Relaxed surfaces of Cu2Te3 (C2/m)

Miller indices refer to the conventional cell with roughly a = 7.5 Å, b = 4.0 Å, c = 16.2 Å, beta = 97.5°. A slab's termination, or an adsorbate's site, needn't be the most stable one. Unless it was free, the lattice is the bulk crystal's, which may come from another functional.

A (001) slab with CO added as an adsorbate (1 C, 12 Cu, 1 O and 18 Te atoms), relaxed in RPBE with the first 21 atoms held:
32
Lattice="-5.8862 3.6604 0 -5.8862 -3.6604 0 0 0 27.8343" pbc="T T F"
Te -7.848 -2.312 5.795
Te -3.924 -2.312 5.795
Te -5.886 1.349 5.795
Cu -7.848 -0.046 7.044
Cu -3.924 -0.046 7.044
Cu -5.886 3.614 7.044
Te -5.886 -1.594 8.595
Te -7.848 2.067 8.595
Te -3.924 2.067 8.595
Te -7.848 -2.157 10.877
Te -3.924 -2.157 10.877
Te -5.886 1.504 10.877
Cu -7.848 -0.016 12.34
Cu -3.924 -0.016 12.34
Cu -5.886 3.645 12.34
Te -5.886 -1.466 13.651
Te -7.848 2.195 13.651
Te -3.924 2.195 13.651
Te -7.848 -2.266 16.04
Te -3.924 -2.266 16.04
Te -5.886 1.394 16.04
Cu -7.849 -0.071 17.354
Cu -3.924 -0.071 17.354
Cu -5.885 3.59 17.353
Cu -5.886 -1.568 18.466
Cu -7.846 2.093 18.465
Cu -3.924 2.092 18.466
Te -9.809 0.71 19.538
Te -5.886 0.709 19.542
Te -1.962 0.71 19.541
C -9.818 0.401 24.141
O -9.046 -0.152 24.772

A (001) slab with CO added as an adsorbate (1 C, 12 Cu, 1 O and 18 Te atoms), relaxed in RPBE with the first 21 atoms held:
32
Lattice="-5.8862 3.6604 0 -5.8862 -3.6604 0 0 0 27.8343" pbc="T T F"
Te -9.81 0.711 5.799
Te -5.886 0.711 5.799
Te -1.962 0.711 5.799
Cu -5.886 -1.567 6.869
Cu -7.848 2.093 6.869
Cu -3.924 2.093 6.869
Cu -7.848 -0.07 7.983
Cu -3.924 -0.07 7.983
Cu -5.886 3.591 7.983
Te -7.848 -2.266 9.294
Te -3.924 -2.266 9.294
Te -5.886 1.394 9.294
Te -5.886 -1.466 11.683
Te -7.848 2.195 11.683
Te -3.924 2.195 11.683
Cu -7.848 -0.016 12.995
Cu -3.924 -0.016 12.995
Cu -5.886 3.645 12.995
Te -7.848 -2.157 14.457
Te -3.924 -2.157 14.457
Te -5.886 1.504 14.457
Te -3.924 2.038 16.596
Te -6.001 -1.523 16.934
Te -7.735 2.137 16.93
Cu -3.926 -0.043 18.184
Cu -7.992 -0.113 18.26
Cu -5.74 3.547 18.259
Te -3.922 -2.271 19.501
Te -8.376 -2.099 19.913
Te -5.369 1.562 19.913
C -5.688 -1.817 23.995
O -5.416 -2.811 24.482

A (001) slab with CO added as an adsorbate (1 C, 12 Cu, 1 O and 18 Te atoms), relaxed in RPBE with the first 21 atoms held:
32
Lattice="-5.8862 3.6604 0 -5.8862 -3.6604 0 0 0 27.8343" pbc="T T F"
Te -9.81 0.711 5.799
Te -5.886 0.711 5.799
Te -1.962 0.711 5.799
Cu -5.886 -1.567 6.869
Cu -7.848 2.093 6.869
Cu -3.924 2.093 6.869
Cu -7.848 -0.07 7.983
Cu -3.924 -0.07 7.983
Cu -5.886 3.591 7.983
Te -7.848 -2.266 9.294
Te -3.924 -2.266 9.294
Te -5.886 1.394 9.294
Te -5.886 -1.466 11.683
Te -7.848 2.195 11.683
Te -3.924 2.195 11.683
Cu -7.848 -0.016 12.995
Cu -3.924 -0.016 12.995
Cu -5.886 3.645 12.995
Te -7.848 -2.157 14.457
Te -3.924 -2.157 14.457
Te -5.886 1.504 14.457
Te -5.918 -1.662 16.765
Te -7.833 2.103 16.911
Te -4.066 1.999 16.976
Cu -7.909 -0.239 17.922
Cu -3.996 -0.226 18.232
Cu -5.878 3.474 18.223
Te -9.131 1.5 19.831
C -5.972 3.301 20.093
Te -7.548 -1.24 20.248
Te -5.057 -0.117 20.729
O -5.93 3.099 21.229

A (001) slab (12 Cu and 18 Te atoms), relaxed in RPBE with the first 21 atoms held:
30
Lattice="-5.8862 3.6604 0 -5.8862 -3.6604 0 0 0 27.8343" pbc="T T F"
Te -7.848 -2.312 5.795
Te -3.924 -2.312 5.795
Te -5.886 1.349 5.795
Cu -7.848 -0.046 7.044
Cu -3.924 -0.046 7.044
Cu -5.886 3.614 7.044
Te -5.886 -1.594 8.595
Te -7.848 2.067 8.595
Te -3.924 2.067 8.595
Te -7.848 -2.157 10.877
Te -3.924 -2.157 10.877
Te -5.886 1.504 10.877
Cu -7.848 -0.016 12.34
Cu -3.924 -0.016 12.34
Cu -5.886 3.645 12.34
Te -5.886 -1.466 13.651
Te -7.848 2.195 13.651
Te -3.924 2.195 13.651
Te -7.848 -2.266 16.04
Te -3.924 -2.266 16.04
Te -5.886 1.394 16.04
Cu -7.849 -0.071 17.354
Cu -3.924 -0.071 17.354
Cu -5.885 3.59 17.353
Cu -5.886 -1.568 18.466
Cu -7.846 2.093 18.465
Cu -3.924 2.092 18.466
Te -9.809 0.71 19.538
Te -5.886 0.709 19.542
Te -1.962 0.71 19.541

A (001) slab with CO2H added as an adsorbate (1 C, 12 Cu, 1 H, 2 O and 18 Te atoms), relaxed in RPBE with the first 21 atoms held:
34
Lattice="-5.8862 3.6604 0 -5.8862 -3.6604 0 0 0 27.8343" pbc="T T F"
Te -9.81 0.711 5.799
Te -5.886 0.711 5.799
Te -1.962 0.711 5.799
Cu -5.886 -1.567 6.869
Cu -7.848 2.093 6.869
Cu -3.924 2.093 6.869
Cu -7.848 -0.07 7.983
Cu -3.924 -0.07 7.983
Cu -5.886 3.591 7.983
Te -7.848 -2.266 9.294
Te -3.924 -2.266 9.294
Te -5.886 1.394 9.294
Te -5.886 -1.466 11.683
Te -7.848 2.195 11.683
Te -3.924 2.195 11.683
Cu -7.848 -0.016 12.995
Cu -3.924 -0.016 12.995
Cu -5.886 3.645 12.995
Te -7.848 -2.157 14.457
Te -3.924 -2.157 14.457
Te -5.886 1.504 14.457
Te -7.911 2.041 16.673
Te -3.848 2.043 16.684
Te -5.857 -1.259 17.995
Cu -8.138 0.051 18.333
Cu -3.596 0.063 18.353
Cu -5.867 -2.894 19.949
Te -8.318 -1.938 20.016
Te -3.392 -1.939 20.021
Te -5.949 2.173 21.156
C -6.373 3.025 23.203
O -1.449 0.038 23.453
H -4.757 2.14 23.725
O -5.456 2.681 24.141

A (001) slab with CO2H added as an adsorbate (1 C, 12 Cu, 1 H, 2 O and 18 Te atoms), relaxed in RPBE with the first 21 atoms held:
34
Lattice="-5.8862 3.6604 0 -5.8862 -3.6604 0 0 0 27.8343" pbc="T T F"
Te -7.848 -2.312 5.795
Te -3.924 -2.312 5.795
Te -5.886 1.349 5.795
Cu -7.848 -0.046 7.044
Cu -3.924 -0.046 7.044
Cu -5.886 3.614 7.044
Te -5.886 -1.594 8.595
Te -7.848 2.067 8.595
Te -3.924 2.067 8.595
Te -7.848 -2.157 10.877
Te -3.924 -2.157 10.877
Te -5.886 1.504 10.877
Cu -7.848 -0.016 12.34
Cu -3.924 -0.016 12.34
Cu -5.886 3.645 12.34
Te -5.886 -1.466 13.651
Te -7.848 2.195 13.651
Te -3.924 2.195 13.651
Te -7.848 -2.266 16.04
Te -3.924 -2.266 16.04
Te -5.886 1.394 16.04
Cu -7.786 0.021 17.227
Cu -3.873 0.043 17.254
Cu -5.89 3.626 17.289
Cu -5.7 -1.35 18.304
Cu -8.164 -2.081 18.792
Cu -6.209 1.436 18.836
Te -4.146 0.131 19.843
Te -8.448 0.353 19.828
Te -6.103 -3.447 19.861
H -6.209 0.665 21.722
C -7.828 -0.322 21.962
O -6.684 0.185 22.437
O -8.594 -0.997 22.589

A (001) slab (12 Cu and 18 Te atoms), relaxed in RPBE with the first 21 atoms held:
30
Lattice="-5.8862 3.6604 0 -5.8862 -3.6604 0 0 0 27.8343" pbc="T T F"
Te -7.848 -2.312 5.795
Te -3.924 -2.312 5.795
Te -5.886 1.349 5.795
Cu -7.848 -0.046 7.044
Cu -3.924 -0.046 7.044
Cu -5.886 3.614 7.044
Te -5.886 -1.594 8.595
Te -7.848 2.067 8.595
Te -3.924 2.067 8.595
Te -7.848 -2.157 10.877
Te -3.924 -2.157 10.877
Te -5.886 1.504 10.877
Cu -7.848 -0.016 12.34
Cu -3.924 -0.016 12.34
Cu -5.886 3.645 12.34
Te -5.886 -1.466 13.651
Te -7.848 2.195 13.651
Te -3.924 2.195 13.651
Te -7.848 -2.266 16.04
Te -3.924 -2.266 16.04
Te -5.886 1.394 16.04
Cu -7.829 0.016 17.275
Cu -3.867 0.041 17.289
Cu -0.041 -0.009 17.294
Cu -5.701 -1.315 18.413
Cu -7.971 -2.297 18.846
Cu -5.956 1.369 18.803
Te -8.143 0.153 19.788
Te -5.758 -3.546 19.868
Te -3.976 -0.004 19.908

A (001) slab (12 Cu and 18 Te atoms), relaxed in RPBE with the first 21 atoms held:
30
Lattice="-5.8862 3.6604 0 -5.8862 -3.6604 0 0 0 27.8343" pbc="T T F"
Te -9.81 0.711 5.799
Te -5.886 0.711 5.799
Te -1.962 0.711 5.799
Cu -5.886 -1.567 6.869
Cu -7.848 2.093 6.869
Cu -3.924 2.093 6.869
Cu -7.848 -0.07 7.983
Cu -3.924 -0.07 7.983
Cu -5.886 3.591 7.983
Te -7.848 -2.266 9.294
Te -3.924 -2.266 9.294
Te -5.886 1.394 9.294
Te -5.886 -1.466 11.683
Te -7.848 2.195 11.683
Te -3.924 2.195 11.683
Cu -7.848 -0.016 12.995
Cu -3.924 -0.016 12.995
Cu -5.886 3.645 12.995
Te -7.848 -2.157 14.457
Te -3.924 -2.157 14.457
Te -5.886 1.504 14.457
Te -8.017 2.098 16.681
Te -3.778 2.051 16.694
Te -5.88 -1.457 18.169
Cu -8.025 0.066 18.287
Cu -3.615 -0.002 18.431
Cu -0.992 0.486 19.757
Te -9.079 -1.58 20.056
Te -8.337 1.956 20.195
Te -5.808 2.555 21.474
